Relaxed point defects in Zr2Si2Te4Se3 (P-1)

Each is one defect in a periodic cell, named by the atoms that it adds and removes. Nearby atoms may have rearranged, and its site needn't be the most stable one. Unless it was free, the lattice is the bulk crystal's, which may come from another functional.

Si in place of one Te atom (Se18Si13Te23Zr12, charge +2), loosely relaxed in r2SCAN+rVV10:
66
Lattice="-0.0045 -13.1134 0.0033 -11.6222 -6.5525 -0.0065 -3.9263 -5.8794 -13.5801" pbc="T T T"
Si -12.835 -23.954 -13.579
Si -12.744 -14.403 -13.363
Si -9.002 -20.781 -13.274
Si -8.863 -16.917 -13.202
Si -5.166 -10.435 -13.249
Si -12.274 -21.787 -12.992
Si -4.904 -14.343 -13.027
Te -13.037 -16.485 -11.973
Te -13.473 -12.492 -11.853
Te -9.723 -18.87 -11.846
Te -9.837 -9.558 -11.774
Te -5.53 -8.393 -11.793
Te -5.121 -16.488 -11.729
Te -9.265 -14.918 -11.739
Te -5.763 -12.356 -11.733
Te -7.762 -17.163 -8.664
Te -3.893 -10.59 -8.667
Te -11.677 -10.603 -8.638
Se -13.604 -20.458 -8.347
Se -9.688 -20.445 -8.344
Se -11.652 -17.151 -8.345
Se -3.903 -17.163 -8.271
Se -13.578 -13.879 -8.324
Se -9.729 -13.869 -8.304
Se -5.816 -13.906 -8.335
Se -7.774 -10.581 -8.332
Se -5.83 -7.31 -8.292
Zr -11.652 -19.361 -6.815
Zr -9.705 -16.087 -6.8
Zr -5.852 -16.084 -6.755
Zr -11.654 -12.799 -6.759
Zr -7.76 -12.799 -6.804
Zr -3.906 -12.793 -6.794
Zr -9.711 -9.51 -6.779
Zr -5.819 -9.518 -6.773
Zr -1.968 -9.526 -6.781
Zr -7.773 -6.243 -6.77
Zr -3.891 -6.254 -6.74
Zr -1.962 -2.967 -6.74
Se -9.694 -11.697 -5.253
Se -5.829 -11.729 -5.251
Se -1.958 -11.725 -5.252
Se -9.72 -18.286 -5.249
Se -7.792 -15 -5.236
Se -3.89 -8.464 -5.2
Se -11.646 -8.429 -5.237
Se -5.843 -5.153 -5.209
Se -1.949 -5.173 -5.201
Te -11.635 -15.016 -4.91
Te -3.905 -14.984 -4.873
Te -7.753 -8.441 -4.889
Te -10.027 -12.987 -1.869
Te -10.307 -17.038 -1.832
Te -6.168 -10.536 -1.777
Te -2.586 -3.937 -1.764
Te -2.189 -13.017 -1.721
Te -10.35 -8.953 -1.743
Te -6.807 -15.563 -1.562
Te -5.344 -6.618 -1.624
Te -2.329 -8.993 -1.527
Si -6.643 -4.849 -0.49
Si -10.63 -11.033 -0.357
Si -10.415 -14.908 -0.322
Si -6.527 -8.494 -0.34
Si -2.829 -1.894 -0.33
Si -2.666 -11.089 -0.159

Si in place of one Te atom (Se18Si13Te23Zr12, charge +6), loosely relaxed in r2SCAN+rVV10:
66
Lattice="-0.0045 -13.1134 0.0033 -11.6222 -6.5525 -0.0065 -3.9263 -5.8794 -13.5801" pbc="T T T"
Si -5.13 -14.412 -13.418
Si -13.016 -14.34 -13.387
Si -5.11 -10.563 -13.426
Si -12.952 -23.632 -13.286
Si -9.138 -17.027 -13.166
Si -9.076 -20.946 -13.028
Te -5.308 -16.472 -11.95
Te -13.247 -16.447 -11.987
Te -13.993 -12.44 -12.04
Te -5.174 -8.48 -11.962
Te -13.298 -21.547 -11.908
Te -5.76 -12.468 -11.931
Te -10.004 -18.947 -11.787
Te -9.485 -14.966 -11.752
Te -9.37 -9.92 -11.625
Te -7.694 -17.242 -8.759
Te -3.794 -10.685 -8.767
Se -9.685 -20.582 -8.428
Se -13.412 -20.51 -8.42
Se -11.529 -17.145 -8.446
Se -3.765 -17.112 -8.365
Se -5.749 -13.881 -8.372
Se -13.37 -13.796 -8.358
Se -5.759 -7.319 -8.399
Se -9.685 -13.799 -8.298
Se -7.71 -10.573 -8.305
Si -11.53 -8.891 -8.072
Zr -13.496 -16.078 -6.926
Zr -9.587 -16.091 -6.892
Zr -5.831 -16.077 -6.87
Zr -5.628 -9.531 -6.887
Zr -3.794 -6.27 -6.891
Zr -11.556 -19.174 -6.757
Zr -7.666 -12.834 -6.783
Zr -3.871 -12.781 -6.782
Zr -7.565 -6.195 -6.762
Zr -11.542 -12.952 -6.603
Zr -2.221 -16.086 -6.545
Zr -9.22 -9.525 -6.474
Se -11.54 -8.492 -5.472
Se -9.587 -18.26 -5.294
Se -7.69 -15.035 -5.266
Se -5.682 -11.709 -5.259
Se -1.879 -11.678 -5.283
Se -3.759 -8.441 -5.327
Se -5.726 -5.168 -5.27
Se -9.609 -11.726 -5.178
Se -1.886 -5.185 -5.229
Te -11.561 -15.089 -4.897
Te -3.995 -14.961 -4.797
Te -7.414 -8.391 -4.776
Te -10.159 -17.145 -1.886
Te -10.36 -9.073 -1.906
Te -9.513 -13.158 -1.752
Te -2.348 -13.135 -1.72
Te -6.554 -10.588 -1.682
Te -2.768 -9.121 -1.749
Te -2.83 -4.007 -1.675
Te -6.442 -15.663 -1.569
Te -5.779 -6.532 -1.546
Si -10.565 -15.08 -0.489
Si -10.564 -11.195 -0.546
Si -2.964 -11.166 -0.271
Si -6.793 -8.467 -0.292
Si -6.713 -4.639 -0.155
Si -2.914 -1.94 -0.202

Si in place of one Se atom (Se17Si13Te24Zr12, charge +2), loosely relaxed in r2SCAN+rVV10:
66
Lattice="-0.0045 -13.1134 0.0033 -11.6222 -6.5525 -0.0065 -3.9263 -5.8794 -13.5801" pbc="T T T"
Si -12.808 -23.67 -13.293
Si -8.944 -21.034 -13.279
Si -8.947 -17.133 -13.339
Si -12.806 -14.489 -13.306
Si -5.077 -14.502 -13.243
Si -5.086 -10.596 -13.199
Te -9.206 -15.041 -11.95
Te -13.052 -21.594 -11.87
Te -9.644 -19.059 -11.874
Te -13.011 -16.578 -11.898
Te -5.296 -16.622 -11.895
Te -13.445 -12.524 -11.858
Te -9.168 -10.042 -11.928
Te -5.842 -12.57 -11.801
Te -5.332 -8.489 -11.832
Te -7.68 -16.961 -8.716
Te -4.01 -10.831 -8.66
Te -11.718 -10.479 -8.712
Se -9.807 -13.786 -8.468
Se -9.71 -20.328 -8.411
Se -11.679 -17.074 -8.36
Se -13.644 -13.896 -8.413
Se -7.913 -10.421 -8.42
Se -5.842 -7.255 -8.407
Se -3.923 -17.011 -8.334
Se -13.561 -20.342 -8.209
Si -5.593 -12.786 -7.772
Zr -7.789 -19.279 -6.896
Zr -9.691 -15.983 -6.879
Zr -11.782 -12.741 -6.893
Zr -8.142 -12.622 -6.852
Zr -5.914 -9.439 -6.876
Zr -3.902 -6.211 -6.866
Zr -11.482 -19.258 -6.775
Zr -13.556 -16.033 -6.761
Zr -9.763 -9.419 -6.804
Zr -5.79 -16.082 -6.711
Zr -13.547 -9.507 -6.749
Zr -3.403 -12.825 -6.306
Se -5.838 -11.8 -5.504
Se -7.769 -14.822 -5.382
Se -9.607 -18.129 -5.275
Se -3.969 -8.403 -5.32
Se -1.992 -5.16 -5.254
Se -5.863 -5.089 -5.28
Se -9.855 -11.565 -5.231
Se -11.645 -8.326 -5.225
Te -11.607 -14.866 -4.967
Se -1.675 -11.45 -5.005
Te -7.754 -8.331 -4.963
Te -3.882 -15.063 -4.75
Te -9.873 -13.189 -1.763
Te -6.394 -10.695 -1.827
Te -5.953 -6.631 -1.83
Te -10.303 -17.219 -1.732
Te -6.441 -15.665 -1.736
Te -2.013 -13.22 -1.729
Te -10.351 -9.155 -1.711
Te -2.538 -9.13 -1.725
Te -2.52 -4.165 -1.689
Si -2.772 -11.247 -0.36
Si -6.657 -8.603 -0.424
Si -6.651 -4.675 -0.388
Si -10.539 -15.141 -0.318
Si -10.554 -11.244 -0.307
Si -2.766 -2.052 -0.318

Si in place of one Se atom (Se17Si13Te24Zr12, charge +4), loosely relaxed in r2SCAN+rVV10:
66
Lattice="-0.0045 -13.1134 0.0033 -11.6222 -6.5525 -0.0065 -3.9263 -5.8794 -13.5801" pbc="T T T"
Si -12.787 -23.713 -13.381
Si -9.004 -21.004 -13.385
Si -8.926 -17.148 -13.372
Si -12.755 -14.474 -13.392
Si -5.091 -14.476 -13.147
Si -5.134 -10.591 -13.143
Te -9.877 -19.054 -12.036
Te -9.226 -15.067 -11.955
Te -9.248 -9.977 -11.963
Te -12.916 -21.637 -11.915
Te -12.935 -16.516 -11.904
Te -13.368 -12.537 -11.901
Te -5.305 -16.58 -11.773
Te -6.079 -12.547 -11.849
Te -5.511 -8.535 -11.731
Te -7.684 -16.98 -8.685
Te -11.704 -10.485 -8.694
Te -4.005 -10.878 -8.614
Se -9.823 -13.793 -8.476
Se -9.691 -20.311 -8.402
Se -13.654 -13.907 -8.392
Se -7.911 -10.433 -8.412
Se -5.839 -7.246 -8.395
Se -11.691 -17.085 -8.33
Se -3.904 -17.014 -8.301
Se -13.559 -20.338 -8.188
Si -5.592 -12.837 -7.762
Zr -7.769 -19.277 -6.867
Zr -9.695 -15.978 -6.869
Zr -11.777 -12.761 -6.896
Zr -5.914 -9.434 -6.866
Zr -11.478 -19.281 -6.759
Zr -8.162 -12.634 -6.848
Zr -9.746 -9.407 -6.794
Zr -3.916 -6.212 -6.831
Zr -5.782 -16.067 -6.707
Zr -13.556 -16.031 -6.728
Zr -13.515 -9.505 -6.736
Zr -3.383 -12.834 -6.265
Se -5.843 -11.825 -5.512
Se -7.767 -14.822 -5.377
Se -9.605 -18.124 -5.266
Se -3.974 -8.41 -5.29
Se -1.98 -5.162 -5.252
Se -5.86 -5.071 -5.251
Se -9.87 -11.561 -5.236
Se -11.626 -8.339 -5.192
Se -1.651 -11.45 -4.976
Te -11.607 -14.873 -4.948
Te -7.754 -8.339 -4.946
Te -3.872 -15.088 -4.73
Te -6.42 -15.689 -1.864
Te -6.23 -10.647 -1.921
Te -5.665 -6.63 -1.805
Te -10.434 -17.173 -1.704
Te -9.913 -13.164 -1.722
Te -10.406 -9.189 -1.712
Te -2.441 -9.189 -1.692
Te -2.468 -4.131 -1.695
Te -1.742 -13.227 -1.55
Si -6.577 -8.587 -0.495
Si -6.62 -4.686 -0.499
Si -2.701 -11.272 -0.263
Si -2.776 -2.035 -0.294
Si -10.545 -15.093 -0.247
Si -10.572 -11.239 -0.232

Te in place of one Si atom (Se18Si11Te25Zr12, charge +2), loosely relaxed in r2SCAN+rVV10:
66
Lattice="-0.0045 -13.1134 0.0033 -11.6222 -6.5525 -0.0065 -3.9263 -5.8794 -13.5801" pbc="T T T"
Si -12.761 -14.477 -13.289
Si -5.078 -10.49 -13.341
Si -12.824 -23.697 -13.168
Si -8.868 -20.972 -13.109
Si -8.977 -17.114 -13.074
Te -5.892 -12.423 -11.964
Te -12.954 -21.497 -11.863
Te -13.028 -16.545 -11.861
Te -5.143 -16.416 -11.923
Te -5.275 -8.445 -11.867
Te -13.478 -12.547 -11.785
Te -9.069 -10.011 -11.819
Te -9.796 -19.078 -11.734
Te -9.242 -15.001 -11.717
Te -7.837 -17.084 -8.664
Te -11.699 -10.542 -8.662
Te -3.961 -10.532 -8.671
Se -13.657 -20.387 -8.352
Se -9.756 -20.391 -8.33
Se -11.705 -17.104 -8.33
Se -3.971 -17.12 -8.342
Se -13.613 -13.829 -8.333
Se -9.795 -13.836 -8.293
Se -5.9 -13.817 -8.34
Se -7.837 -10.563 -8.327
Se -5.916 -7.272 -8.338
Zr -11.706 -19.297 -6.79
Zr -7.849 -19.339 -6.789
Zr -9.77 -16.025 -6.763
Zr -5.914 -16.046 -6.792
Zr -2.017 -16.017 -6.793
Zr -11.726 -12.775 -6.765
Zr -3.975 -12.781 -6.811
Zr -7.834 -12.74 -6.774
Zr -9.784 -9.488 -6.781
Zr -5.891 -9.461 -6.793
Zr -2.043 -9.505 -6.784
Zr -3.952 -6.196 -6.801
Se -9.774 -18.251 -5.255
Se -5.889 -11.687 -5.258
Se -5.884 -5.087 -5.25
Se -2.039 -5.119 -5.257
Se -7.83 -14.968 -5.221
Se -2.025 -11.656 -5.246
Se -9.771 -11.631 -5.231
Se -11.717 -8.404 -5.244
Se -3.965 -8.41 -5.241
Te -11.703 -14.946 -4.885
Te -3.944 -14.935 -4.91
Te -7.806 -8.377 -4.903
Te -9.497 -12.943 -1.921
Te -2.514 -3.951 -1.815
Te -10.095 -17.118 -1.733
Te -2.111 -13.072 -1.718
Te -6.123 -10.567 -1.736
Te -2.945 -9.198 -1.691
Te -10.258 -9.08 -1.738
Te -5.942 -6.575 -1.735
Te -6.457 -15.653 -1.614
Si -8.887 -15.082 -0.761
Si -10.479 -11.167 -0.33
Si -6.571 -8.532 -0.267
Si -2.728 -1.934 -0.32
Si -2.843 -11.21 -0.189
Si -6.626 -4.721 -0.197
Te -0.714 -8.428 -0.025

Se in place of one Si atom (Se19Si11Te24Zr12, charge +2), relaxed in r2SCAN+rVV10:
66
Lattice="-0.0045 -13.1134 0.0033 -11.6222 -6.5525 -0.0065 -3.9263 -5.8794 -13.5801" pbc="T T T"
Se -5.004 -14.089 -13.51
Si -12.77 -23.553 -13.337
Si -12.671 -14.3 -13.21
Si -8.83 -21.046 -13.073
Si -8.894 -17.169 -12.99
Si -4.729 -10.442 -13.025
Te -5.156 -16.356 -12.283
Te -13.116 -21.486 -11.894
Te -12.701 -16.473 -11.919
Te -8.938 -14.919 -11.818
Te -13.459 -12.338 -11.839
Te -9.215 -10.056 -11.762
Te -9.706 -19.1 -11.655
Te -5.066 -8.375 -11.661
Te -4.735 -12.409 -11.409
Te -4.006 -10.576 -8.754
Te -7.85 -17.078 -8.669
Te -11.714 -10.536 -8.663
Se -13.684 -20.393 -8.353
Se -11.689 -17.13 -8.37
Se -3.99 -17.096 -8.382
Se -13.615 -13.818 -8.397
Se -5.958 -7.271 -8.376
Se -9.776 -20.405 -8.344
Se -9.8 -13.83 -8.313
Se -5.925 -13.826 -8.318
Se -7.871 -10.589 -8.349
Zr -5.946 -9.465 -6.853
Zr -2.032 -9.513 -6.878
Zr -3.971 -6.184 -6.879
Zr -11.722 -19.317 -6.807
Zr -7.865 -19.335 -6.811
Zr -5.929 -16.051 -6.784
Zr -9.783 -16.012 -6.783
Zr -2.042 -16.022 -6.795
Zr -11.742 -12.772 -6.795
Zr -3.991 -12.81 -6.787
Zr -7.851 -12.748 -6.754
Zr -9.804 -9.491 -6.783
Se -3.969 -8.424 -5.372
Se -9.785 -18.25 -5.279
Se -5.896 -11.661 -5.258
Se -2.037 -11.639 -5.288
Se -5.886 -5.107 -5.276
Se -2.076 -5.136 -5.281
Se -7.854 -14.98 -5.224
Se -9.801 -11.641 -5.236
Se -11.728 -8.411 -5.245
Te -11.761 -14.964 -4.922
Te -3.955 -14.939 -4.902
Te -7.805 -8.383 -4.928
Te -3.541 -9.797 -2.28
Te -10.163 -17.06 -1.864
Te -9.768 -13.01 -1.837
Te -5.822 -6.503 -1.767
Te -2.058 -13.394 -1.697
Te -6.212 -10.479 -1.65
Te -10.056 -8.97 -1.72
Te -6.202 -15.552 -1.632
Te -2.401 -4.28 -1.379
Si -10.366 -15.007 -0.441
Si -2.88 -11.408 -0.416
Si -10.286 -11.051 -0.322
Si -6.575 -4.558 -0.323
Si -6.488 -8.332 -0.196
Si -2.638 -2.118 -0.085
